Relaxed structures from a DFT study of one Ag atom on free-standing monolayer h-BN with a single B vacancy, at 4% biaxial tension

They can include metastable forms and reference structures, such as a clean host or a free molecule. Learned potentials proposed many of the starting structures, and made any amorphous part.

A slab (AgB35N36), relaxed in r2SCAN+rVV10:
72
Lattice="15.5963 0 0 -7.7981 13.5068 0 0 0 14" pbc="T T F"
B 5.233 0.001 6.371
B 7.797 0.002 6.365
B 10.361 0.001 6.372
N 2.617 1.511 6.446
N 5.211 1.504 6.382
N 7.797 1.502 6.371
N 10.383 1.504 6.383
N 12.977 1.511 6.447
B 3.91 2.258 6.4
B 6.502 2.255 6.375
B 9.092 2.255 6.376
B 11.684 2.258 6.401
N -1.323 3.816 6.38
N 1.321 3.816 6.379
N 3.907 3.762 6.383
N 6.501 3.754 6.377
N 9.093 3.754 6.377
N 11.687 3.762 6.383
B -0.001 4.54 6.374
B 2.617 4.533 6.371
B 5.204 4.505 6.375
B 7.797 4.502 6.376
B 10.39 4.505 6.376
B 12.977 4.533 6.372
N -2.606 6.02 6.364
N -0.001 6.026 6.362
N 2.604 6.02 6.364
N 5.199 6.002 6.371
N 7.797 5.999 6.377
N 10.395 6.002 6.371
B 6.498 6.747 6.375
B 9.096 6.747 6.375
B -1.303 6.764 6.361
B 1.301 6.764 6.361
B 3.9 6.752 6.365
B 11.694 6.752 6.365
N -3.888 8.241 6.363
N 3.886 8.241 6.364
N 6.493 8.241 6.383
N 9.101 8.241 6.382
N -1.297 8.256 6.36
N 1.295 8.256 6.36
B -2.592 8.997 6.36
B -0.001 9.004 6.359
B 2.59 8.997 6.361
B 5.181 8.973 6.371
B 7.797 8.99 6.4
B 10.414 8.973 6.371
N -5.156 10.454 6.378
N -2.58 10.493 6.361
N -0.001 10.501 6.359
N 2.578 10.493 6.362
N 5.153 10.454 6.379
N 7.797 10.484 6.446
B -3.867 11.237 6.372
B 3.865 11.237 6.374
B -1.29 11.252 6.36
B 1.288 11.252 6.361
N -3.834 12.744 6.378
N 3.831 12.744 6.38
N -1.283 12.753 6.363
N 1.281 12.753 6.364
B -1.331 2.328 6.458
B 1.329 2.328 6.458
B -6.449 11.191 6.458
B 6.446 11.191 6.458
B -5.118 13.495 6.458
B 5.116 13.495 6.458
N -0.001 1.78 6.591
N -6.257 12.616 6.591
N 6.255 12.616 6.591
Ag -0.001 0 7.641
